Relaxed structures from a DFT study of Sb on Ga's site at the I1 stacking fault on (0001) in GaN (P63mc)

They can include metastable forms and reference structures, such as a clean host or a free molecule. Learned potentials proposed many of the starting structures, and made any amorphous part.

A guest at one site (Ga107N108Sb), relaxed in r2SCAN:
216
Lattice="9.551 -5.5143 0 0 11.0286 0 -1.5918 0.9191 23.3344" pbc="T T T"
N 4.77 -2.751 1.942
N 7.953 -2.756 1.944
N 3.179 0.005 1.944
N 6.359 0.004 1.942
N 1.587 2.759 1.946
N 4.769 2.757 1.944
N 7.95 2.758 1.942
N -0.005 5.518 1.944
N 3.18 5.517 1.945
N 6.361 5.517 1.939
N 1.586 8.274 1.939
N -0.005 11.029 1.945
Ga 1.59 -0.918 2.577
Ga 4.769 -0.915 2.584
Ga 7.95 -0.914 2.573
Ga -0.006 1.84 2.58
Ga 3.178 1.841 2.584
Ga 6.36 1.84 2.584
Ga 1.586 4.599 2.58
Ga 4.773 4.595 2.577
Ga 7.95 4.596 2.575
Ga -0.007 7.359 2.577
Ga 3.178 7.359 2.575
Ga 6.358 7.354 2.577
N 1.591 -0.919 4.525
N 4.763 -0.91 4.536
N 7.942 -0.91 4.519
N -0.014 1.84 4.532
N 3.171 1.845 4.539
N 6.353 1.843 4.536
N 1.583 4.605 4.532
N 4.774 4.595 4.525
N 7.942 4.595 4.522
N -0.012 7.366 4.526
N 3.175 7.366 4.523
N 6.349 7.355 4.526
Ga 7.937 -2.747 5.149
Ga -0.021 5.528 5.149
Ga 3.19 5.529 5.144
Ga -0.01 11.015 5.144
Ga 4.764 -2.748 5.173
Ga 3.172 0.007 5.176
Ga 6.355 0.007 5.174
Ga 1.576 2.765 5.165
Ga 4.763 2.763 5.176
Ga 7.945 2.761 5.173
Ga 6.36 5.52 5.171
Ga 1.583 8.274 5.171
N 4.762 -2.738 7.124
N 7.924 -2.741 7.092
N 3.164 0.016 7.136
N 6.35 0.009 7.126
N 1.557 2.777 7.129
N 4.751 2.765 7.136
N 7.936 2.758 7.124
N -0.032 5.535 7.092
N 3.208 5.541 7.081
N 6.361 5.524 7.125
N 1.58 8.271 7.125
N -0.012 10.993 7.081
Ga -0.057 1.803 7.676
Ga 1.593 4.661 7.676
Ga 6.35 -3.665 7.765
Ga 4.761 -0.904 7.77
Ga 7.947 -0.913 7.752
Ga 6.347 1.842 7.77
Ga 3.149 1.857 7.757
Ga 4.768 4.608 7.762
Ga 7.945 4.593 7.766
Ga -0.019 7.361 7.765
Ga 3.178 7.365 7.766
Ga 1.577 10.108 7.762
N -0.195 1.658 9.576
N 1.65 4.853 9.577
N 4.76 -0.885 9.726
N 7.957 -0.918 9.71
N 6.33 1.833 9.726
N 3.126 1.871 9.745
N 4.774 4.606 9.719
N 7.915 4.552 9.72
N -0.029 7.379 9.721
N 3.198 7.411 9.72
N 6.329 7.363 9.721
N 1.581 10.104 9.719
Ga 7.927 -2.767 10.352
Ga 4.771 -2.72 10.369
Ga 3.157 -0.005 10.381
Ga 6.363 0.002 10.366
Ga 7.925 2.741 10.369
Ga 4.766 2.781 10.381
Ga -0.008 5.546 10.353
Ga 6.366 5.523 10.361
Ga 3.232 5.59 10.358
Ga 1.583 8.268 10.361
Ga -0.042 10.948 10.358
Sb 1.386 2.875 10.452
N 4.793 -2.76 12.324
N 7.977 -2.77 12.319
N 3.199 -0.02 12.331
N 6.381 -0.008 12.322
N 7.97 2.743 12.324
N 4.8 2.753 12.331
N 0.02 5.504 12.319
N 3.203 5.505 12.321
N 6.383 5.508 12.32
N 1.604 8.26 12.32
N 0.017 11.015 12.321
N 1.681 2.705 12.645
Ga 7.976 -4.605 12.971
Ga 6.386 -1.847 12.97
Ga 4.789 0.911 12.974
Ga 7.975 0.907 12.97
Ga 0.013 3.668 13.003
Ga 6.392 3.671 12.972
Ga 1.608 6.423 12.971
Ga 4.796 6.432 12.969
Ga 0.01 9.173 12.969
Ga 3.2 9.171 12.972
Ga 1.617 0.848 13.052
Ga 3.258 3.689 13.052
N 7.975 -4.605 14.924
N 6.381 -1.846 14.922
N 4.787 0.912 14.927
N 7.972 0.91 14.922
N 6.386 3.669 14.924
N 1.607 6.424 14.924
N 4.793 6.43 14.921
N 0.011 9.176 14.921
N 3.199 9.177 14.924
N 1.602 0.871 14.989
N 0 3.676 14.952
N 3.23 3.69 14.989
Ga 1.612 2.745 15.544
Ga 4.792 -2.764 15.563
Ga 7.968 -2.767 15.573
Ga 3.207 -0.022 15.588
Ga 6.382 -0.009 15.563
Ga 4.805 2.747 15.588
Ga 7.973 2.745 15.563
Ga 0.013 5.511 15.573
Ga 3.204 5.524 15.588
Ga 6.381 5.507 15.563
Ga 1.604 8.263 15.563
Ga 0.001 11.006 15.588
N 4.787 -2.763 17.515
N 7.966 -2.766 17.522
N 3.201 -0.011 17.532
N 6.379 -0.007 17.514
N 4.793 2.747 17.532
N 7.969 2.75 17.515
N 1.603 2.75 17.509
N 0.011 5.512 17.522
N 3.194 5.518 17.533
N 6.375 5.508 17.515
N 1.601 8.267 17.515
N 0.002 11.017 17.533
Ga 1.601 0.914 18.149
Ga 0.012 3.668 18.148
Ga 3.192 3.67 18.149
Ga 6.377 -1.843 18.156
Ga 4.79 0.91 18.164
Ga 7.968 0.913 18.156
Ga 6.381 3.671 18.159
Ga 1.599 6.431 18.161
Ga 4.788 6.43 18.16
Ga 7.964 6.427 18.161
Ga 0.008 9.181 18.16
Ga 3.194 9.18 18.159
N 7.963 -4.598 20.109
N 6.372 -1.841 20.106
N 1.597 0.916 20.102
N 4.782 0.915 20.111
N 7.963 0.915 20.106
N 0.005 3.673 20.102
N 3.188 3.673 20.102
N 6.374 3.674 20.108
N 1.595 6.431 20.109
N 4.782 6.431 20.109
N 0.005 9.185 20.109
N 3.188 9.185 20.108
Ga 4.781 -2.76 20.744
Ga 7.964 -2.759 20.741
Ga 0.005 -0.003 20.74
Ga 3.187 -0.003 20.74
Ga 6.372 -0.004 20.745
Ga 1.596 2.754 20.739
Ga 4.779 2.755 20.74
Ga 7.963 2.753 20.744
Ga 0.004 5.51 20.741
Ga 3.188 5.51 20.74
Ga 6.372 5.511 20.746
Ga 1.596 8.268 20.746
N 4.775 -2.757 22.693
N 7.959 -2.757 22.692
N 0 0 22.691
N 3.182 0 22.69
N 6.367 0 22.695
N 1.591 2.757 22.69
N 4.774 2.757 22.69
N 7.958 2.756 22.693
N 0 5.513 22.692
N 3.183 5.513 22.691
N 6.367 5.514 22.694
N 1.592 8.271 22.694
Ga 3.183 -1.836 23.327
Ga 6.367 -1.839 23.329
Ga -1.592 0.919 23.328
Ga 1.591 0.92 23.327
Ga 4.773 0.92 23.327
Ga 0 3.676 23.329
Ga 3.182 3.675 23.327
Ga 6.365 3.675 23.327
Ga -1.592 6.433 23.329
Ga 1.591 6.433 23.328
Ga 4.774 6.433 23.325
Ga -0.001 9.191 23.325

A guest at one site (Ga107N108Sb), relaxed in r2SCAN:
216
Lattice="9.551 -5.5143 0 0 11.0286 0 -1.5918 0.9191 23.3344" pbc="T T T"
N 4.775 -2.757 1.944
N 7.958 -2.758 1.946
N 3.184 -0.001 1.943
N 6.365 0.001 1.94
N 1.592 2.756 1.946
N 4.776 2.756 1.943
N 7.958 2.756 1.944
N 0 5.515 1.946
N 3.184 5.515 1.944
N 6.367 5.514 1.943
N 1.591 8.271 1.943
N -0.001 11.028 1.944
Ga 4.777 -0.92 2.575
Ga 7.956 -0.918 2.571
Ga -0.001 1.837 2.574
Ga 3.185 1.837 2.573
Ga 6.368 1.836 2.575
Ga 1.592 4.596 2.574
Ga 4.777 4.595 2.571
Ga 7.957 4.594 2.574
Ga 0 7.355 2.576
Ga 3.183 7.354 2.574
Ga 6.365 7.351 2.575
Ga 1.592 10.108 2.571
N 4.779 -0.922 4.528
N 7.954 -0.916 4.523
N -0.004 1.835 4.53
N 3.188 1.835 4.53
N 6.371 1.836 4.528
N 1.592 4.599 4.53
N 4.78 4.597 4.523
N 7.955 4.592 4.528
N 6.362 7.35 4.529
N -0.001 7.357 4.529
N 3.184 7.357 4.528
N 1.592 10.104 4.523
Ga 1.592 2.757 5.144
Ga 4.775 -2.757 5.168
Ga 7.95 -2.753 5.15
Ga 3.184 -0.011 5.151
Ga 6.365 0.001 5.167
Ga 4.784 2.761 5.151
Ga 7.959 2.757 5.168
Ga -0.009 5.519 5.151
Ga 3.192 5.52 5.151
Ga 6.369 5.515 5.167
Ga 1.592 8.269 5.167
Ga -0.001 11.018 5.151
N 4.775 -2.758 7.124
N 7.944 -2.748 7.101
N 3.183 -0.017 7.102
N 6.364 0.002 7.124
N 1.591 2.757 7.104
N 4.79 2.766 7.102
N 7.959 2.757 7.124
N -0.015 5.522 7.102
N 3.198 5.522 7.102
N 6.37 5.516 7.123
N 1.592 8.267 7.123
N 0 11.011 7.102
Ga -0.02 1.826 7.68
Ga 3.203 1.826 7.681
Ga 1.592 4.617 7.681
Ga 4.776 -0.921 7.762
Ga 7.956 -0.918 7.756
Ga 6.369 1.838 7.762
Ga 4.778 4.597 7.756
Ga 7.958 4.593 7.761
Ga -0.002 7.354 7.761
Ga 3.185 7.354 7.761
Ga 6.365 7.352 7.761
Ga 1.592 10.106 7.756
N -0.073 1.796 9.619
N 3.256 1.796 9.62
N 1.592 4.678 9.621
N 1.592 -0.919 9.715
N 4.782 -0.925 9.718
N 7.96 -0.92 9.715
N 6.376 1.835 9.718
N 4.775 4.595 9.715
N 7.952 4.589 9.718
N 6.358 7.349 9.718
N -0.002 7.361 9.718
N 3.185 7.361 9.718
Ga 4.775 -2.757 10.367
Ga 7.927 -2.751 10.367
Ga 3.193 -0.031 10.367
Ga 6.366 0 10.369
Ga 4.807 2.764 10.367
Ga 7.959 2.757 10.367
Ga -0.022 5.538 10.367
Ga 3.205 5.538 10.367
Ga 6.368 5.515 10.369
Ga 1.592 8.27 10.369
Ga -0.01 10.998 10.367
Sb 1.591 2.756 10.469
N 4.775 -2.757 12.316
N 7.966 -2.755 12.318
N 0.006 0.005 12.318
N 3.178 0.005 12.318
N 6.364 0.001 12.321
N 4.768 2.76 12.318
N 7.959 2.757 12.316
N 0.001 5.507 12.318
N 3.182 5.507 12.318
N 6.37 5.516 12.321
N 1.592 8.268 12.321
Ga 7.965 -4.592 12.982
Ga 6.364 -1.838 12.975
Ga 4.77 0.922 12.982
Ga 7.957 0.921 12.975
Ga 6.37 3.676 12.975
Ga 1.592 6.426 12.982
Ga 4.777 6.436 12.975
Ga -0.002 9.188 12.975
Ga 3.185 9.188 12.975
Ga 1.591 0.869 13.085
N 1.592 2.757 13.12
Ga -0.044 3.701 13.085
Ga 3.227 3.701 13.085
N 7.962 -4.594 14.931
N 6.351 -1.836 14.921
N 4.772 0.921 14.931
N 7.949 0.931 14.921
N 6.383 3.678 14.921
N 1.592 6.43 14.931
N 4.785 6.446 14.921
N -0.006 9.175 14.921
N 3.189 9.175 14.921
N 1.592 0.806 15.025
N -0.098 3.733 15.025
N 3.282 3.733 15.026
Ga 1.592 2.757 15.374
Ga 4.775 -2.757 15.57
Ga 7.926 -2.759 15.607
Ga 3.201 -0.028 15.607
Ga 6.368 -0.001 15.566
Ga 4.808 2.756 15.607
Ga 7.959 2.757 15.57
Ga -0.016 5.543 15.607
Ga 3.199 5.543 15.607
Ga 6.366 5.514 15.566
Ga 1.592 8.272 15.566
Ga -0.018 11.001 15.607
N 4.775 -2.757 17.522
N 7.943 -2.767 17.547
N 3.199 -0.009 17.547
N 6.372 -0.003 17.519
N 4.791 2.748 17.547
N 1.592 2.757 17.452
N 7.959 2.757 17.522
N 0 5.532 17.547
N 3.183 5.532 17.547
N 6.362 5.511 17.519
N 1.592 8.277 17.519
N -0.016 11.02 17.547
Ga 1.592 0.938 18.122
Ga 0.017 3.666 18.122
Ga 3.166 3.666 18.122
Ga 6.363 -1.837 18.168
Ga 4.784 0.914 18.172
Ga 7.956 0.921 18.168
Ga 6.371 3.678 18.168
Ga 1.591 6.443 18.173
Ga 4.779 6.436 18.168
Ga 7.95 6.428 18.173
Ga -0.001 9.186 18.168
Ga 3.184 9.186 18.168
N 6.364 -1.836 20.117
N 1.591 0.921 20.092
N 4.778 0.917 20.12
N 7.955 0.92 20.117
N 0.001 3.675 20.092
N 3.181 3.675 20.092
N 6.37 3.679 20.117
N 1.591 6.436 20.12
N 4.779 6.434 20.117
N 7.956 6.432 20.12
N 0 9.186 20.117
N 3.183 9.186 20.117
Ga 4.775 -2.757 20.749
Ga 7.963 -2.754 20.736
Ga 0.005 0.002 20.736
Ga 3.178 0.002 20.735
Ga 1.591 2.757 20.729
Ga 4.771 2.76 20.735
Ga 7.959 2.757 20.749
Ga -0.001 5.508 20.736
Ga 3.184 5.508 20.736
Ga 6.367 0 20.752
Ga 6.368 5.514 20.751
Ga 1.592 8.27 20.751
N 4.775 -2.757 22.699
N 7.96 -2.756 22.693
N 0.001 0 22.692
N 3.182 0 22.69
N 6.367 -0.001 22.702
N 1.591 2.757 22.688
N 4.774 2.758 22.69
N 7.959 2.757 22.699
N -0.001 5.512 22.693
N 3.184 5.513 22.692
N 6.367 5.514 22.701
N 1.592 8.271 22.701
Ga 3.183 -1.836 23.326
Ga 6.368 -1.84 23.328
Ga -1.591 0.92 23.324
Ga 1.592 0.92 23.322
Ga 4.773 0.92 23.322
Ga 0.001 3.675 23.324
Ga 3.182 3.675 23.322
Ga 6.365 3.675 23.326
Ga -1.59 6.432 23.328
Ga 1.592 6.431 23.324
Ga 4.774 6.432 23.326
Ga 0 9.192 23.326

A guest at one site (Ga107N108Sb), relaxed in r2SCAN:
216
Lattice="9.551 -5.5143 0 0 11.0286 0 -1.5918 0.9191 23.3344" pbc="T T T"
N 7.958 -2.763 1.944
N 3.185 -0.007 1.941
N 6.367 -0.007 1.937
N 7.962 2.748 1.94
N 1.591 2.75 1.944
N 4.776 2.751 1.943
N 0.002 5.508 1.944
N 3.181 5.507 1.943
N 6.367 5.507 1.938
N 1.591 8.261 1.942
N 4.772 8.263 1.94
N -0.002 11.021 1.942
Ga 4.778 -0.929 2.575
Ga 7.959 -0.922 2.575
Ga -0.001 1.83 2.578
Ga 3.184 1.83 2.577
Ga 6.371 1.829 2.573
Ga 1.592 4.587 2.583
Ga 4.775 4.592 2.575
Ga 7.956 4.585 2.575
Ga 0.001 7.344 2.583
Ga 3.182 7.344 2.582
Ga 6.363 7.343 2.574
Ga 1.592 10.099 2.571
N 4.781 -0.937 4.524
N 7.959 -0.921 4.524
N -0.005 1.824 4.531
N 3.188 1.824 4.53
N 6.375 1.823 4.521
N 1.591 4.58 4.537
N 4.775 4.593 4.524
N 7.952 4.577 4.524
N 0.002 7.337 4.535
N 3.181 7.336 4.535
N 6.359 7.337 4.521
N 1.591 10.089 4.518
Ga 7.943 -2.76 5.142
Ga 3.185 -0.025 5.148
Ga 4.791 2.754 5.142
Ga -0.002 11.003 5.148
Ga 6.365 -0.01 5.169
Ga 1.591 2.739 5.163
Ga 7.962 2.742 5.171
Ga 0 5.5 5.175
Ga 3.183 5.5 5.175
Ga 6.369 5.504 5.169
Ga 1.591 8.256 5.172
Ga 4.772 8.256 5.171
N 7.923 -2.751 7.079
N 3.186 -0.039 7.091
N 6.361 -0.011 7.123
N 1.591 2.716 7.127
N 7.969 2.735 7.123
N 4.811 2.763 7.079
N 0.005 5.488 7.135
N 3.178 5.488 7.135
N 6.373 5.503 7.123
N 4.765 8.25 7.123
N 1.591 8.251 7.125
N -0.004 10.99 7.091
Ga -0.058 1.805 7.674
Ga 3.241 1.805 7.674
Ga 4.774 -0.941 7.764
Ga 7.951 -0.933 7.76
Ga 6.375 1.826 7.764
Ga 1.591 4.554 7.756
Ga 4.783 4.582 7.76
Ga 7.96 4.574 7.764
Ga 0.006 7.332 7.769
Ga 3.177 7.332 7.769
Ga 6.359 7.34 7.764
Ga 1.591 10.095 7.751
N -0.253 1.759 9.575
N 3.436 1.759 9.575
N 4.784 -0.958 9.72
N 7.949 -0.927 9.718
N 6.426 1.821 9.718
N 1.591 4.527 9.744
N 4.785 4.588 9.718
N 7.95 4.556 9.72
N 0.022 7.321 9.725
N 3.161 7.321 9.725
N 6.308 7.335 9.718
N 1.591 10.106 9.709
Ga 7.869 -2.754 10.356
Ga 3.207 -0.024 10.351
Ga 6.36 -0.007 10.36
Ga 7.989 2.734 10.368
Ga 4.865 2.76 10.356
Ga -0.017 5.493 10.38
Ga 3.2 5.493 10.38
Ga 6.374 5.508 10.36
Ga 4.744 8.249 10.368
Ga 1.591 8.265 10.364
Ga -0.024 11.005 10.351
Sb 1.592 2.518 10.451
N 4.769 -2.742 12.323
N 7.956 -2.737 12.319
N -0.002 0.021 12.318
N 3.185 0.021 12.318
N 6.364 0.016 12.319
N 4.778 2.778 12.319
N 7.965 2.773 12.323
N -0.009 5.537 12.33
N 3.192 5.537 12.33
N 6.37 5.53 12.319
N 1.591 8.287 12.321
N 1.591 2.861 12.641
Ga 7.959 -4.576 12.969
Ga 3.181 -1.819 12.968
Ga 6.357 -1.821 12.968
Ga 1.591 0.934 13.001
Ga 4.775 0.938 12.969
Ga 7.951 0.942 12.97
Ga 6.377 3.693 12.968
Ga 1.591 6.448 12.973
Ga 4.783 6.457 12.97
Ga 0.002 9.21 12.968
Ga -0.049 3.733 13.051
Ga 3.232 3.733 13.051
N 7.959 -4.578 14.923
N 3.182 -1.823 14.92
N 6.361 -1.822 14.92
N 4.775 0.937 14.923
N 7.955 0.938 14.922
N 6.373 3.692 14.92
N 1.591 6.446 14.926
N 4.779 6.453 14.922
N 0.001 9.206 14.92
N 1.591 0.919 14.95
N -0.036 3.708 14.988
N 3.219 3.708 14.988
Ga 1.591 2.78 15.542
Ga 4.772 -2.74 15.562
Ga 7.94 -2.746 15.586
Ga -0.004 0.012 15.571
Ga 3.187 0.012 15.571
Ga 6.366 0.014 15.562
Ga 4.794 2.768 15.586
Ga 7.961 2.774 15.561
Ga -0.007 5.544 15.586
Ga 3.19 5.544 15.586
Ga 6.368 5.529 15.562
Ga 1.591 8.287 15.561
N 7.951 -2.751 17.531
N 4.774 -2.746 17.513
N -0.004 0.01 17.52
N 3.187 0.01 17.52
N 6.368 0.009 17.514
N 1.591 2.769 17.508
N 4.783 2.763 17.531
N 7.96 2.769 17.513
N -0.001 5.533 17.531
N 3.183 5.534 17.531
N 6.366 5.524 17.514
N 1.591 8.284 17.513
Ga 1.591 0.933 18.147
Ga 0 3.686 18.148
Ga 3.182 3.686 18.148
Ga 7.956 -4.588 18.16
Ga 3.183 -1.828 18.153
Ga 6.363 -1.827 18.159
Ga 4.778 0.926 18.159
Ga 7.956 0.932 18.158
Ga 6.371 3.687 18.158
Ga 1.591 6.449 18.162
Ga 4.778 6.446 18.158
Ga 0 9.2 18.154
N 7.959 -4.592 20.108
N 3.183 -1.834 20.103
N 6.365 -1.832 20.107
N 1.591 0.924 20.1
N 4.776 0.922 20.108
N 7.957 0.925 20.106
N -0.001 3.681 20.102
N 3.183 3.681 20.101
N 6.369 3.682 20.107
N 1.591 6.44 20.11
N 4.777 6.439 20.107
N 0 9.195 20.104
Ga 4.774 -2.752 20.743
Ga 7.959 -2.752 20.739
Ga 0.001 0.004 20.74
Ga 3.182 0.004 20.738
Ga 6.367 0.005 20.744
Ga 1.591 2.762 20.738
Ga 4.775 2.762 20.738
Ga 7.96 2.762 20.742
Ga -0.001 5.518 20.74
Ga 3.184 5.518 20.739
Ga 6.368 5.519 20.744
Ga 1.591 8.277 20.742
N 4.775 -2.757 22.692
N 7.959 -2.758 22.691
N 3.182 -0.002 22.688
N 6.368 -0.001 22.693
N 1.591 2.756 22.69
N 4.775 2.757 22.689
N 7.96 2.755 22.691
N -0.001 5.512 22.69
N 3.183 5.513 22.69
N 6.367 5.513 22.692
N 1.591 8.27 22.691
N 0 11.027 22.691
Ga 6.367 -1.84 23.328
Ga 1.592 0.918 23.325
Ga 4.774 0.918 23.323
Ga 0 3.675 23.327
Ga 3.183 3.675 23.326
Ga 6.368 3.674 23.325
Ga -1.591 6.432 23.328
Ga 1.59 6.432 23.326
Ga 4.775 6.431 23.324
Ga 7.959 6.432 23.326
Ga 0 9.188 23.327
Ga 3.182 9.189 23.326

A guest at one site (Ga107N108Sb), relaxed in r2SCAN:
216
Lattice="9.551 -5.5143 0 0 11.0286 0 -1.5918 0.9191 23.3344" pbc="T T T"
Ga 7.96 -2.755 0.005
Ga 7.959 2.76 0.005
Ga 0 5.517 0.003
Ga 3.184 5.518 0.005
Ga 6.368 5.517 0.003
N 4.776 -2.753 1.944
N 0.001 0.002 1.946
N 3.184 0.003 1.942
N 6.367 0.002 1.944
N 1.593 2.76 1.946
N 4.774 2.76 1.944
N 1.592 8.276 1.944
N 7.959 -2.754 1.954
N 7.96 2.76 1.954
N 0 5.517 1.953
N 3.184 5.517 1.954
N 6.368 5.517 1.953
Ga 6.366 -3.673 2.58
Ga 1.593 -0.916 2.576
Ga 4.775 -0.916 2.576
Ga 7.958 -0.915 2.58
Ga 0.002 1.84 2.577
Ga 3.184 1.84 2.576
Ga 6.366 1.84 2.576
Ga 1.592 4.597 2.581
Ga 4.776 4.596 2.58
Ga 7.96 4.599 2.581
Ga 0.002 7.356 2.58
Ga 3.184 7.358 2.576
N 6.367 -3.674 4.531
N 1.593 -0.917 4.531
N 4.778 -0.917 4.531
N 7.959 -0.915 4.531
N 0 1.841 4.532
N 3.185 1.841 4.531
N 6.367 1.84 4.529
N 1.592 4.6 4.534
N 4.776 4.598 4.531
N 7.958 4.597 4.534
N 0.001 7.356 4.531
N 3.184 7.356 4.529
Ga 4.775 -2.757 5.162
Ga 7.956 -2.753 5.161
Ga -0.001 0.002 5.159
Ga 3.186 0.002 5.159
Ga 6.369 0.004 5.162
Ga 1.592 2.761 5.159
Ga 4.779 2.761 5.161
Ga 7.959 2.757 5.162
Ga -0.002 5.519 5.163
Ga 3.186 5.519 5.162
Ga 6.365 5.518 5.163
Ga 1.593 8.271 5.161
N 7.954 -2.751 7.114
N 3.189 0 7.113
N 6.373 0.005 7.115
N 1.592 2.765 7.114
N 4.781 2.763 7.114
N 7.958 2.753 7.114
N -0.005 5.521 7.115
N 3.189 5.522 7.114
N 6.361 5.519 7.115
N 1.592 8.268 7.114
N 4.777 8.268 7.115
N -0.004 11.029 7.114
Ga 4.788 -0.923 7.735
Ga -0.005 1.844 7.73
Ga 3.19 1.844 7.73
Ga 1.592 4.612 7.735
Ga 7.947 4.591 7.735
Ga 1.592 10.106 7.73
Ga 6.368 -3.675 7.756
Ga 7.961 -0.916 7.756
Ga 6.367 1.839 7.756
Ga 4.774 4.599 7.756
Ga -0.001 7.357 7.756
Ga 3.185 7.357 7.756
N 6.372 -3.678 9.713
N 4.799 -0.93 9.683
N 7.966 -0.918 9.713
N -0.004 1.844 9.683
N 3.188 1.843 9.683
N 6.363 1.836 9.713
N 1.592 4.625 9.682
N 4.769 4.597 9.713
N 7.936 4.585 9.682
N -0.002 7.362 9.713
N 3.186 7.361 9.713
N 1.592 10.107 9.684
Ga 4.782 -2.756 10.347
Ga 7.962 -2.756 10.348
Ga 3.203 -0.008 10.259
Ga 6.372 -0.002 10.347
Ga 1.592 2.782 10.259
Ga 4.773 2.758 10.348
Ga 7.953 2.758 10.347
Ga 0.002 5.524 10.347
Ga 3.182 5.524 10.347
Ga 6.363 5.512 10.347
Ga 1.592 8.278 10.348
Ga -0.019 11.02 10.259
N 3.256 -0.039 12.198
N 1.592 2.843 12.198
N -0.072 10.99 12.198
N 4.789 -2.76 12.305
N 7.968 -2.759 12.309
N 6.379 -0.006 12.305
N 4.767 2.755 12.309
N 7.946 2.755 12.305
N 0.002 5.531 12.305
N 3.182 5.531 12.305
N 6.357 5.508 12.305
N 1.592 8.284 12.309
Ga 6.375 -1.839 12.963
Ga 4.806 0.918 12.958
Ga 7.959 0.922 12.958
Ga -0.012 3.707 12.958
Ga 3.196 3.707 12.958
Ga 6.36 3.675 12.963
Ga 1.592 6.444 12.963
Ga 4.776 6.436 12.958
Ga 7.929 6.433 12.958
Ga -0.018 9.169 12.958
Ga 3.202 9.169 12.958
Sb 1.592 0.922 13.055
N 3.188 -1.824 14.908
N 6.376 -1.84 14.913
N 4.768 0.912 14.908
N 7.959 0.922 14.906
N 0.012 3.677 14.908
N 3.172 3.677 14.908
N 6.359 3.674 14.913
N 1.592 6.446 14.913
N 4.776 6.436 14.906
N 7.967 6.426 14.908
N -0.004 9.205 14.908
Ga 4.78 -2.757 15.562
Ga 7.971 -2.761 15.566
Ga 6.372 0 15.562
Ga 4.764 2.753 15.566
Ga 7.955 2.757 15.562
Ga 0 5.522 15.562
Ga 3.184 5.522 15.562
Ga 6.363 5.515 15.562
Ga 1.592 8.288 15.566
Ga 3.227 -0.022 15.68
N 1.592 0.922 15.699
Ga 1.592 2.81 15.68
Ga -0.043 11.007 15.68
N 7.964 -2.757 17.517
N 6.383 0 17.509
N 7.949 2.748 17.509
N 4.771 2.757 17.517
N -0.005 5.532 17.509
N 3.189 5.532 17.509
N 6.352 5.514 17.509
N 1.592 8.28 17.517
N 4.786 8.262 17.509
N 3.28 -0.052 17.618
N 1.592 2.87 17.618
N -0.096 10.976 17.618
Ga 1.592 0.922 17.973
Ga 6.368 -1.836 18.153
Ga 4.809 0.923 18.195
Ga 7.959 0.922 18.158
Ga -0.018 3.707 18.196
Ga 3.202 3.707 18.196
Ga 6.367 3.679 18.153
Ga 1.592 6.437 18.153
Ga 4.776 6.436 18.158
Ga 7.926 6.438 18.196
Ga -0.015 9.164 18.196
Ga 3.199 9.164 18.195
N 1.592 0.922 20.044
N 7.944 -4.583 20.136
N 6.363 -1.833 20.106
N 4.792 0.931 20.136
N 7.959 0.922 20.11
N -0.016 3.688 20.136
N 3.2 3.688 20.136
N 6.372 3.681 20.106
N 1.592 6.431 20.106
N 4.776 6.436 20.11
N 0 9.175 20.136
N 3.184 9.175 20.136
Ga 0.016 0.012 20.712
Ga 3.168 0.012 20.712
Ga 1.592 2.741 20.712
Ga 4.78 -2.757 20.756
Ga 7.951 -2.749 20.761
Ga 6.372 0.001 20.756
Ga 4.784 2.765 20.761
Ga 7.955 2.757 20.756
Ga 0 5.522 20.756
Ga 3.184 5.522 20.756
Ga 6.363 5.515 20.756
Ga 1.592 8.264 20.761
N 4.78 -2.756 22.705
N 7.957 -2.753 22.709
N 0.002 0.004 22.681
N 3.182 0.004 22.68
N 6.371 0 22.705
N 1.592 2.758 22.681
N 4.779 2.762 22.708
N 7.955 2.758 22.705
N 0.001 5.521 22.705
N 3.183 5.521 22.705
N 6.364 5.514 22.705
N 1.592 8.271 22.708
Ga 3.185 -1.83 23.323
Ga -1.588 0.919 23.325
Ga 1.592 0.922 23.317
Ga 4.771 0.919 23.323
Ga 0.005 3.677 23.325
Ga 3.179 3.677 23.323
Ga -0.001 9.199 23.323
